Relaxed structures from a DFT study of SiH2(NEt2)2 adsorbed on fluorinated monoclinic ZrO2(-111), with 18.0 F per nm²

They can include metastable forms and reference structures, such as a clean host or a free molecule. Learned potentials proposed many of the starting structures, and made any amorphous part.

A slab (C8F48H22N2O48SiZr36), relaxed in r2SCAN+rVV10 with the first 48 atoms held:
165
Lattice="11.9703 0 0 -4.9808 11.1149 0 0 0 35" pbc="T T F"
F 9.416 1.998 5.005
F 3.769 5.708 5.004
F -1.879 9.416 5
F 6.556 1.361 5.582
F 0.907 5.067 5.582
F 7.224 8.771 5.582
F 2.499 2.95 5.812
F 8.819 6.657 5.812
F 3.168 10.36 5.813
F -0.054 2.424 5.918
F 6.268 6.127 5.92
F 0.618 9.832 5.919
F 1.662 0.015 6.116
F 7.983 3.722 6.116
F 2.332 7.427 6.116
F 10.669 0.321 6.457
F 5.018 4.027 6.457
F -0.633 7.733 6.457
Zr 9.733 2.516 6.792
Zr 4.082 6.221 6.792
Zr -1.568 9.925 6.79
O 4.276 0.652 6.855
O -1.375 4.358 6.854
O 4.945 8.062 6.856
Zr 6.382 0.217 7.083
Zr 0.731 3.923 7.081
Zr 7.05 7.628 7.082
Zr 3.832 2.529 7.253
Zr -1.818 6.235 7.253
Zr 4.502 9.94 7.253
F 8.421 0.907 7.529
F 2.77 4.612 7.528
F -2.88 8.319 7.529
Zr 0.495 0.382 7.725
Zr 6.815 4.087 7.724
Zr 1.165 7.793 7.724
F 1.828 2.098 7.913
F 8.149 5.802 7.914
F 2.499 9.507 7.915
O 5.924 2.207 7.965
O 0.273 5.912 7.965
O 6.593 9.617 7.966
O -0.662 2.122 8.224
O 5.658 5.827 8.225
O 0.008 9.533 8.225
O 8.57 3.279 8.473
O 2.92 6.984 8.473
O -2.73 10.69 8.473
O 3.854 2.97 9.193
O -1.8 6.668 9.209
O 4.521 10.372 9.202
O 6.659 0.241 9.515
O 1.002 3.95 9.516
O 7.335 7.657 9.539
O 0.228 0.284 9.842
O 6.545 3.997 9.841
O 0.892 7.7 9.842
Zr 5.563 2.018 10.122
Zr -0.099 5.731 10.147
Zr 6.214 9.439 10.149
O 4.246 0.464 10.29
Zr -0.286 2.362 10.326
O -1.397 4.164 10.326
Zr 6.043 6.077 10.345
O 4.916 7.874 10.305
Zr 0.389 9.777 10.333
O 9.716 1.737 10.54
Zr 8.603 3.536 10.541
Zr 2.959 7.245 10.544
Zr -2.687 10.953 10.528
O 4.082 5.443 10.578
O -1.582 9.146 10.569
Zr 2.775 3.882 10.738
Zr 8.44 0.176 10.763
Zr -2.862 7.571 10.773
O 1.775 1.908 11.026
O 8.105 5.606 11.046
O 2.452 9.318 11.029
O 7.314 1.955 11.371
O 1.679 5.665 11.366
O -3.978 9.369 11.405
O 4.468 2.917 11.669
O -1.178 6.62 11.722
O 5.167 10.361 11.703
O -0.278 2.555 12.401
O 6.105 6.41 12.405
O 0.424 10.083 12.389
O 2.641 0.08 12.647
O 8.953 3.739 12.642
O 3.316 7.492 12.668
O 2.398 3.682 12.884
F 6.464 3.838 12.941
O 3.06 11.114 12.912
O -3.231 7.379 12.951
F 0.844 7.535 12.951
Zr 1.495 1.816 13.136
Zr 7.83 5.51 13.149
Zr 2.168 9.244 13.123
F 0.17 0.061 13.185
F -0.042 4.934 13.341
F 5.544 1.301 13.356
F 6.211 8.79 13.482
Zr 4.473 3.364 13.614
Zr -1.102 7.065 13.708
Zr -3.614 9.381 13.671
Zr 5.102 10.798 13.717
Zr 7.587 2.019 13.768
Zr 1.995 5.676 13.768
O 4.109 5.262 13.922
O -1.548 8.973 13.901
O 9.66 1.594 14.025
Zr -1.41 3.391 14.086
Zr 4.922 7.123 14.121
Zr -0.737 10.827 14.104
F -2.29 5.475 14.321
F 3.287 1.859 14.421
F 3.898 9.261 14.443
F 0.985 9.579 14.746
F 0.371 2.264 14.761
F 6.675 5.919 14.759
F 8.309 3.548 14.942
F 0.377 6.55 15.019
F 2.835 7.094 15.009
F -2.866 10.836 14.963
F 5.806 2.973 15.062
F 7.421 0.865 15.278
F 1.941 4.488 15.27
F 7.979 8.434 15.275
F 6.074 10.586 15.366
H -1.765 7.268 15.79
F 4.606 0.232 15.888
F -1.154 3.875 15.907
F 5.229 7.58 15.932
H 8.749 5.645 16.501
H 2.187 8.758 16.743
H -1.941 9.361 17.012
Si -1.704 7.912 17.188
H 7.279 6.078 17.341
C 8.347 5.878 17.487
H -0.277 5.701 17.608
H 1.36 6.302 17.647
N -0.137 7.767 17.812
C 2.116 8.867 17.824
H 0.19 9.812 17.889
H 8.031 3.797 17.951
N -2.951 7.076 17.972
H 7.272 9.212 18.044
C 0.373 6.428 18.105
H 2.611 9.797 18.11
H 2.669 8.045 18.282
C 0.662 8.905 18.272
C 8.54 4.662 18.383
H 6.354 7.765 18.44
H 9.6 4.421 18.481
C 7.113 8.454 18.813
C 8.417 7.733 19.134
H 8.129 4.824 19.381
H 0.626 8.97 19.368
H -2.827 8.451 19.534
C 0.433 6.116 19.594
H 6.716 8.94 19.706
H 0.779 5.094 19.753
H 8.263 6.997 19.932
H -0.557 6.22 20.043
H 1.118 6.785 20.117

A slab (C8F48H22N2O48SiZr36), relaxed in r2SCAN+rVV10 with the first 48 atoms held:
165
Lattice="11.9703 0 0 -4.9808 11.1149 0 0 0 35" pbc="T T F"
F 9.416 1.998 5.005
F 3.769 5.708 5.004
F -1.879 9.416 5
F 6.556 1.361 5.582
F 0.907 5.067 5.582
F 7.224 8.771 5.582
F 2.499 2.95 5.812
F 8.819 6.657 5.812
F 3.168 10.36 5.813
F -0.054 2.424 5.918
F 6.268 6.127 5.92
F 0.618 9.832 5.919
F 1.662 0.015 6.116
F 7.983 3.722 6.116
F 2.332 7.427 6.116
F 10.669 0.321 6.457
F 5.018 4.027 6.457
F -0.633 7.733 6.457
Zr 9.733 2.516 6.792
Zr 4.082 6.221 6.792
Zr -1.568 9.925 6.79
O 4.276 0.652 6.855
O -1.375 4.358 6.854
O 4.945 8.062 6.856
Zr 6.382 0.217 7.083
Zr 0.731 3.923 7.081
Zr 7.05 7.628 7.082
Zr 3.832 2.529 7.253
Zr -1.818 6.235 7.253
Zr 4.502 9.94 7.253
F 8.421 0.907 7.529
F 2.77 4.612 7.528
F -2.88 8.319 7.529
Zr 0.495 0.382 7.725
Zr 6.815 4.087 7.724
Zr 1.165 7.793 7.724
F 1.828 2.098 7.913
F 8.149 5.802 7.914
F 2.499 9.507 7.915
O 5.924 2.207 7.965
O 0.273 5.912 7.965
O 6.593 9.617 7.966
O -0.662 2.122 8.224
O 5.658 5.827 8.225
O 0.008 9.533 8.225
O 8.57 3.279 8.473
O 2.92 6.984 8.473
O -2.73 10.69 8.473
O 3.851 2.961 9.202
O -1.796 6.675 9.193
O 4.52 10.373 9.21
O 6.666 0.248 9.538
O 1.009 3.946 9.515
O 7.321 7.654 9.517
O 0.222 0.29 9.843
O 6.548 3.989 9.842
O 0.894 7.701 9.841
Zr 5.544 2.029 10.149
Zr -0.088 5.723 10.122
Zr 6.221 9.435 10.148
O 4.246 0.464 10.305
Zr -0.281 2.367 10.333
O -1.405 4.168 10.29
Zr 6.034 6.066 10.326
O 4.923 7.869 10.328
Zr 0.393 9.782 10.345
Zr 8.614 3.542 10.528
O 4.066 5.442 10.54
Zr 2.952 7.24 10.541
Zr -2.692 10.95 10.544
O 9.719 1.735 10.569
O -1.569 9.148 10.578
Zr -2.876 7.586 10.739
Zr 8.439 0.16 10.774
Zr 2.789 3.88 10.763
O 1.781 1.908 11.029
O 8.095 5.611 11.027
O 2.454 9.311 11.046
O 7.323 1.958 11.405
O 1.664 5.659 11.372
O -3.971 9.37 11.367
O 4.498 2.951 11.704
O -1.183 6.621 11.67
O 5.141 10.324 11.723
O -0.247 2.671 12.39
O 6.042 6.259 12.401
O 0.455 10.115 12.405
O 8.96 3.783 12.648
O 3.302 7.443 12.642
O 2.646 0.082 12.667
O 2.39 3.702 12.912
O -3.253 7.385 12.884
F 0.812 7.542 12.941
F 0.173 0.124 12.953
O 3.088 11.083 12.952
Zr 1.497 1.833 13.123
Zr 7.814 5.52 13.136
Zr 2.178 9.214 13.148
F 6.489 3.764 13.189
F 6.277 8.638 13.342
F -0.108 5.004 13.356
F 5.541 1.379 13.485
Zr -1.178 7.067 13.614
Zr 7.688 1.97 13.672
Zr 4.431 3.386 13.719
Zr 5.217 10.768 13.71
Zr 1.935 5.723 13.767
Zr -3.656 9.38 13.768
O 9.754 1.56 13.906
O -1.542 8.966 13.92
O 4.008 5.298 14.024
Zr -1.406 3.416 14.107
Zr 4.909 7.094 14.085
Zr -0.73 10.828 14.12
F 4.029 9.177 14.32
F 3.227 1.849 14.443
F -2.364 5.563 14.422
F 0.316 2.169 14.748
F 6.69 5.968 14.761
F 1.024 9.624 14.758
F 2.657 7.251 14.942
F 8.437 3.424 14.965
F 6.697 10.254 15.021
F -2.816 10.797 15.008
F 0.156 6.676 15.062
F 7.309 1.026 15.277
F 1.77 4.568 15.277
F 8.261 8.191 15.269
F 5.399 3.177 15.369
H 4.544 10.961 15.791
F 4.556 0.168 15.932
F -1.045 3.934 15.892
F 5.163 7.576 15.907
H 3.054 9.353 16.493
H 1.505 1.311 16.749
H 9.367 1.937 17.019
Si 9.588 0.485 17.192
H 1.598 9.785 17.357
C 2.667 9.582 17.486
H 6.005 9.371 17.599
H -4.321 9.952 17.646
N 11.15 0.318 17.821
C 1.442 1.396 17.833
H -0.474 2.359 17.924
H 6.66 1.871 18.032
H 2.344 7.502 17.952
N 3.346 10.777 17.969
H 1.95 2.314 18.135
C 6.663 10.086 18.104
H 1.988 0.558 18.268
C -0.008 1.441 18.291
H 5.685 0.444 18.357
H 3.931 8.109 18.444
C 2.871 8.361 18.373
C 6.45 1.099 18.775
C 7.719 0.329 19.123
H -0.037 1.492 19.388
H 2.487 8.524 19.382
H 8.459 1.014 19.553
C 6.716 9.759 19.589
H 6.037 1.576 19.666
H 7.053 8.732 19.739
H 2.535 10.702 19.904
H 5.726 9.868 20.037
H -4.563 10.417 20.12

A slab (C8F48H22N2O48SiZr36), relaxed in r2SCAN+rVV10 with the first 48 atoms held:
165
Lattice="11.9703 0 0 -4.9808 11.1149 0 0 0 35" pbc="T T F"
F 9.416 1.998 5.005
F 3.769 5.708 5.004
F -1.879 9.416 5
F 6.556 1.361 5.582
F 0.907 5.067 5.582
F 7.224 8.771 5.582
F 2.499 2.95 5.812
F 8.819 6.657 5.812
F 3.168 10.36 5.813
F -0.054 2.424 5.918
F 6.268 6.127 5.92
F 0.618 9.832 5.919
F 1.662 0.015 6.116
F 7.983 3.722 6.116
F 2.332 7.427 6.116
F 10.669 0.321 6.457
F 5.018 4.027 6.457
F -0.633 7.733 6.457
Zr 9.733 2.516 6.792
Zr 4.082 6.221 6.792
Zr -1.568 9.925 6.79
O 4.276 0.652 6.855
O -1.375 4.358 6.854
O 4.945 8.062 6.856
Zr 6.382 0.217 7.083
Zr 0.731 3.923 7.081
Zr 7.05 7.628 7.082
Zr 3.832 2.529 7.253
Zr -1.818 6.235 7.253
Zr 4.502 9.94 7.253
F 8.421 0.907 7.529
F 2.77 4.612 7.528
F -2.88 8.319 7.529
Zr 0.495 0.382 7.725
Zr 6.815 4.087 7.724
Zr 1.165 7.793 7.724
F 1.828 2.098 7.913
F 8.149 5.802 7.914
F 2.499 9.507 7.915
O 5.924 2.207 7.965
O 0.273 5.912 7.965
O 6.593 9.617 7.966
O -0.662 2.122 8.224
O 5.658 5.827 8.225
O 0.008 9.533 8.225
O 8.57 3.279 8.473
O 2.92 6.984 8.473
O -2.73 10.69 8.473
O 3.853 2.97 9.193
O -1.799 6.673 9.211
O 4.524 10.371 9.198
O 6.656 0.239 9.505
O 1 3.955 9.517
O 7.335 7.652 9.53
O 0.225 0.285 9.84
O 6.545 3.997 9.839
O 0.892 7.7 9.841
Zr 5.557 2.019 10.121
Zr -0.104 5.733 10.147
Zr 6.232 9.428 10.13
O 4.248 0.462 10.294
Zr -0.283 2.365 10.331
O -1.401 4.167 10.322
Zr 6.041 6.071 10.337
O 4.921 7.875 10.309
Zr 0.387 9.774 10.332
Zr 8.605 3.533 10.54
Zr 2.958 7.247 10.541
Zr -2.691 10.951 10.54
O 9.721 1.733 10.553
O 4.075 5.446 10.566
O -1.574 9.146 10.573
Zr 8.423 0.178 10.742
Zr 2.773 3.886 10.739
Zr -2.866 7.584 10.784
O 1.775 1.911 11.023
O 8.11 5.605 11.041
O 2.452 9.32 11.03
O 7.315 1.953 11.356
O 1.676 5.67 11.37
O -3.971 9.366 11.386
O 4.475 2.926 11.672
O -1.187 6.626 11.734
O 5.153 10.349 11.68
O -0.263 2.608 12.401
O 6.082 6.349 12.396
O 0.431 10.076 12.396
O 2.672 0.105 12.653
O 8.959 3.731 12.655
O 3.324 7.495 12.665
O 8.059 0.001 12.895
O 2.406 3.694 12.881
F 0.839 7.548 12.93
F 0.191 0.098 12.982
F 6.489 3.809 12.957
O -3.255 7.389 12.95
Zr 1.511 1.831 13.133
Zr 7.834 5.512 13.133
Zr 2.183 9.244 13.133
F 5.558 1.3 13.356
F -0.059 4.959 13.365
F 6.22 8.708 13.363
Zr 4.491 3.358 13.619
Zr 5.166 10.782 13.629
Zr -1.123 7.07 13.71
Zr 7.607 1.99 13.777
Zr 1.987 5.687 13.77
Zr -3.695 9.385 13.784
O 9.708 1.544 14.034
O 4.094 5.249 13.959
O -1.588 8.964 13.959
Zr -1.406 3.383 14.095
Zr 4.921 7.101 14.103
Zr -0.739 10.808 14.079
F -2.315 5.489 14.347
F 3.286 1.88 14.429
F 3.959 9.297 14.427
F 6.663 5.883 14.747
F 0.998 9.564 14.746
F 0.357 2.199 14.757
F 8.385 3.462 14.98
F 0.394 6.612 15.003
F 2.847 7.127 14.999
F -2.874 10.848 14.982
F 5.83 2.965 15.068
F 6.485 10.391 15.083
F 7.43 0.832 15.279
F 1.889 4.499 15.263
F 8.051 8.292 15.316
F 4.61 0.254 15.849
F -1.089 3.906 15.893
F 5.286 7.647 15.878
H -1.721 7.224 15.995
H 8.269 6.093 16.465
H 1.523 9.776 17.147
H 8.459 4.614 17.391
H 6.135 5.468 17.482
C 8.273 5.693 17.478
H -0.017 6.26 17.481
Si -1.255 7.071 17.451
H -2.646 9.393 17.493
H -1.416 10.585 17.853
C 6.906 5.932 18.1
N -0.822 8.586 18.083
N -2.614 6.359 18.192
H 6.691 7 18.165
C -1.838 9.636 18.192
C 1.276 9.963 18.192
H 0.752 10.919 18.24
H 1.027 7.898 18.714
C 0.448 8.823 18.767
H 2.205 10.063 18.756
H 6.832 5.497 19.098
H -1.336 4.171 19.249
H 8.913 3.908 19.537
C -2.448 5.996 19.6
C -2.422 9.79 19.59
H -3.177 10.579 19.596
C 9.774 4.51 19.83
H 0.263 9.008 19.834
H -2.895 8.861 19.914
H -1.607 6.575 19.998
H 8.644 6.319 20.173
H -1.658 10.061 20.32
H 9.97 4.318 20.886

A slab (C8F48H22N2O48SiZr36), relaxed in r2SCAN+rVV10 with the first 48 atoms held:
165
Lattice="11.9703 0 0 -4.9808 11.1149 0 0 0 35" pbc="T T F"
F 9.416 1.998 5.005
F 3.769 5.708 5.004
F -1.879 9.416 5
F 6.556 1.361 5.582
F 0.907 5.067 5.582
F 7.224 8.771 5.582
F 2.499 2.95 5.812
F 8.819 6.657 5.812
F 3.168 10.36 5.813
F -0.054 2.424 5.918
F 6.268 6.127 5.92
F 0.618 9.832 5.919
F 1.662 0.015 6.116
F 7.983 3.722 6.116
F 2.332 7.427 6.116
F 10.669 0.321 6.457
F 5.018 4.027 6.457
F -0.633 7.733 6.457
Zr 9.733 2.516 6.792
Zr 4.082 6.221 6.792
Zr -1.568 9.925 6.79
O 4.276 0.652 6.855
O -1.375 4.358 6.854
O 4.945 8.062 6.856
Zr 6.382 0.217 7.083
Zr 0.731 3.923 7.081
Zr 7.05 7.628 7.082
Zr 3.832 2.529 7.253
Zr -1.818 6.235 7.253
Zr 4.502 9.94 7.253
F 8.421 0.907 7.529
F 2.77 4.612 7.528
F -2.88 8.319 7.529
Zr 0.495 0.382 7.725
Zr 6.815 4.087 7.724
Zr 1.165 7.793 7.724
F 1.828 2.098 7.913
F 8.149 5.802 7.914
F 2.499 9.507 7.915
O 5.924 2.207 7.965
O 0.273 5.912 7.965
O 6.593 9.617 7.966
O -0.662 2.122 8.224
O 5.658 5.827 8.225
O 0.008 9.533 8.225
O 8.57 3.279 8.473
O 2.92 6.984 8.473
O -2.73 10.69 8.473
O 3.85 2.961 9.202
O -1.796 6.674 9.193
O 4.521 10.373 9.21
O 6.665 0.248 9.537
O 1.009 3.947 9.518
O 7.322 7.655 9.517
O 0.221 0.29 9.843
O 6.548 3.989 9.841
O 0.893 7.701 9.84
Zr 5.544 2.029 10.146
Zr -0.087 5.724 10.123
Zr 6.22 9.436 10.149
O 4.246 0.465 10.303
Zr -0.281 2.366 10.336
O -1.404 4.168 10.293
Zr 6.033 6.067 10.327
O 4.922 7.869 10.321
Zr 0.392 9.782 10.345
Zr 8.615 3.544 10.527
O 4.065 5.443 10.542
Zr 2.952 7.243 10.541
Zr -2.693 10.953 10.543
O 9.72 1.735 10.571
O -1.571 9.149 10.577
Zr -2.876 7.588 10.737
Zr 8.44 0.157 10.771
Zr 2.787 3.879 10.765
O 1.779 1.907 11.033
O 8.095 5.611 11.026
O 2.45 9.312 11.043
O 7.324 1.959 11.402
O 1.665 5.662 11.375
O -3.973 9.372 11.37
O 4.498 2.951 11.701
O -1.183 6.625 11.669
O 5.141 10.321 11.727
O -0.246 2.671 12.395
O 6.042 6.268 12.399
O 0.452 10.114 12.406
O 8.959 3.779 12.65
O 3.311 7.462 12.641
O 2.648 0.082 12.661
O 2.389 3.698 12.911
O -3.254 7.39 12.879
F 0.813 7.545 12.94
O 3.089 11.082 12.94
F 0.168 0.124 12.952
Zr 1.495 1.829 13.134
Zr 7.813 5.524 13.133
F 6.49 3.77 13.177
Zr 2.179 9.218 13.154
F -0.113 5.006 13.349
F 6.262 8.645 13.353
F 5.545 1.381 13.477
Zr -1.179 7.071 13.613
Zr 7.692 1.974 13.652
Zr 4.434 3.387 13.712
Zr 5.207 10.764 13.719
Zr 1.929 5.718 13.769
Zr -3.661 9.387 13.76
O 9.755 1.556 13.908
O -1.55 8.969 13.93
O 4.006 5.298 14.011
Zr -1.403 3.413 14.112
Zr 4.901 7.096 14.085
Zr -0.73 10.829 14.112
F 3.236 1.851 14.439
F -2.372 5.569 14.416
F 4.01 9.194 14.365
F 0.315 2.168 14.758
F 6.687 5.964 14.757
F 1.022 9.625 14.761
F 2.654 7.244 14.935
F 8.434 3.418 14.966
F 6.693 10.269 15.024
F -2.831 10.822 14.99
F 0.154 6.675 15.058
F 7.327 0.994 15.242
F 1.77 4.561 15.274
F 8.237 8.192 15.255
F 5.416 3.172 15.359
F 4.548 0.166 15.928
F -1.019 3.989 15.871
F 5.142 7.539 15.917
H 4.547 10.946 15.918
H 9.631 2.043 16.86
H 2.75 9.033 16.973
H 6.035 9.309 17.192
Si 9.549 0.623 17.25
H -3.56 10.244 17.258
H 7.28 2.184 17.386
H 1.195 9.744 17.419
H 6.116 0.924 17.698
C 2.107 9.297 17.816
N 10.979 0.104 18.007
H -3.745 8.63 17.957
N 8.119 0.434 18.146
C 7.019 1.398 18.097
C -4.012 9.681 18.075
C 6.444 9.826 18.061
H 1.841 8.372 18.332
C 2.826 10.257 18.757
H -0.84 1.998 18.855
H 6.032 9.314 18.943
H 0.61 1.033 18.991
H -3.579 10.031 19.013
C 11.489 0.985 19.063
H 3.76 9.804 19.103
H 5.913 2.739 19.372
C 6.739 2.03 19.454
H 2.22 10.429 19.653
H 7.619 2.565 19.816
H 6.462 1.287 20.203
C 11.074 0.579 20.472
H 9.986 0.552 20.559
H 6.482 10.709 20.737
H -0.511 1.294 21.201

A slab (C8F48H22N2O48SiZr36), relaxed in r2SCAN+rVV10 with the first 48 atoms held:
165
Lattice="11.9703 0 0 -4.9808 11.1149 0 0 0 35" pbc="T T F"
F 9.416 1.998 5.005
F 3.769 5.708 5.004
F -1.879 9.416 5
F 6.556 1.361 5.582
F 0.907 5.067 5.582
F 7.224 8.771 5.582
F 2.499 2.95 5.812
F 8.819 6.657 5.812
F 3.168 10.36 5.813
F -0.054 2.424 5.918
F 6.268 6.127 5.92
F 0.618 9.832 5.919
F 1.662 0.015 6.116
F 7.983 3.722 6.116
F 2.332 7.427 6.116
F 10.669 0.321 6.457
F 5.018 4.027 6.457
F -0.633 7.733 6.457
Zr 9.733 2.516 6.792
Zr 4.082 6.221 6.792
Zr -1.568 9.925 6.79
O 4.276 0.652 6.855
O -1.375 4.358 6.854
O 4.945 8.062 6.856
Zr 6.382 0.217 7.083
Zr 0.731 3.923 7.081
Zr 7.05 7.628 7.082
Zr 3.832 2.529 7.253
Zr -1.818 6.235 7.253
Zr 4.502 9.94 7.253
F 8.421 0.907 7.529
F 2.77 4.612 7.528
F -2.88 8.319 7.529
Zr 0.495 0.382 7.725
Zr 6.815 4.087 7.724
Zr 1.165 7.793 7.724
F 1.828 2.098 7.913
F 8.149 5.802 7.914
F 2.499 9.507 7.915
O 5.924 2.207 7.965
O 0.273 5.912 7.965
O 6.593 9.617 7.966
O -0.662 2.122 8.224
O 5.658 5.827 8.225
O 0.008 9.533 8.225
O 8.57 3.279 8.473
O 2.92 6.984 8.473
O -2.73 10.69 8.473
O 3.828 2.942 9.212
O -1.76 6.686 9.186
O 4.523 10.379 9.209
O 6.664 0.248 9.533
O 1.001 3.934 9.532
O 7.322 7.673 9.496
O 0.219 0.289 9.839
O 6.5 3.944 9.796
O 0.913 7.709 9.849
Zr 5.54 2.03 10.127
Zr -0.092 5.723 10.117
Zr 6.221 9.415 10.145
O 4.243 0.466 10.332
Zr -0.316 2.365 10.31
Zr 6.078 6.022 10.334
O 4.915 7.874 10.308
Zr 0.387 9.78 10.346
O -1.387 4.167 10.443
Zr 2.983 7.237 10.531
Zr -2.687 10.934 10.518
O 9.683 1.744 10.601
Zr 8.54 3.589 10.579
O 4.077 5.43 10.558
O -1.563 9.166 10.568
Zr 8.456 0.15 10.739
Zr -2.883 7.578 10.746
Zr 2.797 3.877 10.77
O 8.263 5.678 10.886
O 1.771 1.886 11.056
O 2.455 9.325 11.069
O 7.261 1.935 11.437
O 1.688 5.658 11.391
O -3.997 9.383 11.397
O 4.52 2.963 11.728
O -1.141 6.644 11.667
O 5.176 10.35 11.735
O -0.298 2.47 12.429
O 6.051 6.47 12.398
O 0.437 10.092 12.443
O 3.308 7.476 12.669
O -2.342 11.112 12.684
O 8.884 3.601 12.854
O 2.368 3.652 12.925
O -3.202 7.397 12.922
Zr 7.711 5.494 13.002
F 0.824 7.535 12.998
O 3.09 11.1 12.977
Zr 1.51 1.743 13.12
Zr 2.159 9.201 13.15
F 0.189 0.023 13.298
F -0.055 4.942 13.285
Zr 7.682 1.944 13.547
F 5.494 1.377 13.55
F 6.449 3.718 13.585
Zr -1.184 7.005 13.597
F 6.257 8.809 13.586
Zr 4.354 3.362 13.723
Zr 1.963 5.72 13.743
Zr -3.553 9.324 13.681
Zr 5.133 10.787 13.743
O 4.036 5.306 13.923
Zr -1.317 3.359 14.009
O -1.483 8.911 14.045
Zr 4.921 7.122 14.103
O 9.655 1.589 14.191
Zr -0.73 10.794 14.179
F -2.352 5.446 14.321
F 3.195 1.779 14.444
F 3.931 9.239 14.437
F 0.415 2.252 14.777
F 6.643 5.968 14.777
F 1.098 9.723 14.813
F 2.654 7.207 14.97
F -2.849 10.755 15.029
F 0.147 6.55 15.058
F 7.2 1.365 15.343
F 1.877 4.566 15.286
F 8.099 8.345 15.306
F 5.96 10.582 15.482
F 4.958 3.237 15.61
F 8.287 3.654 15.609
F -1.129 3.876 15.866
F 4.536 0.171 16
F 5.081 7.477 15.986
H 6.125 3.695 16.638
H 8.761 1.222 16.797
H 10.478 1.323 17.115
Si 8.418 3.929 17.203
H 4.092 4.937 17.18
H 6.405 5.937 17.271
N 6.6 3.866 17.548
H 8.805 5.317 17.458
C 9.493 1.415 17.582
H 6.63 1.812 17.947
H 0.005 3.566 17.873
N 9.303 2.799 18.048
C 6.071 5.207 18.01
C 4.562 5.242 18.115
H 5.077 2.575 18.188
H 4.48 10.496 18.239
H 4.259 6.27 18.31
C 6.144 2.689 18.376
C 9.338 0.373 18.677
H -0.022 2.003 18.694
C -0.276 3.059 18.795
H 4.181 4.61 18.919
H 6.555 5.441 18.96
H 8.351 0.425 19.142
C 10.218 3.257 19.106
H 10.024 4.32 19.282
H 10.091 0.485 19.458
H 0.318 3.464 19.616
C 6.445 2.835 19.85
H 9.961 2.743 20.041
H 7.509 2.991 20.031
H 5.886 3.653 20.304
H 6.153 1.916 20.358
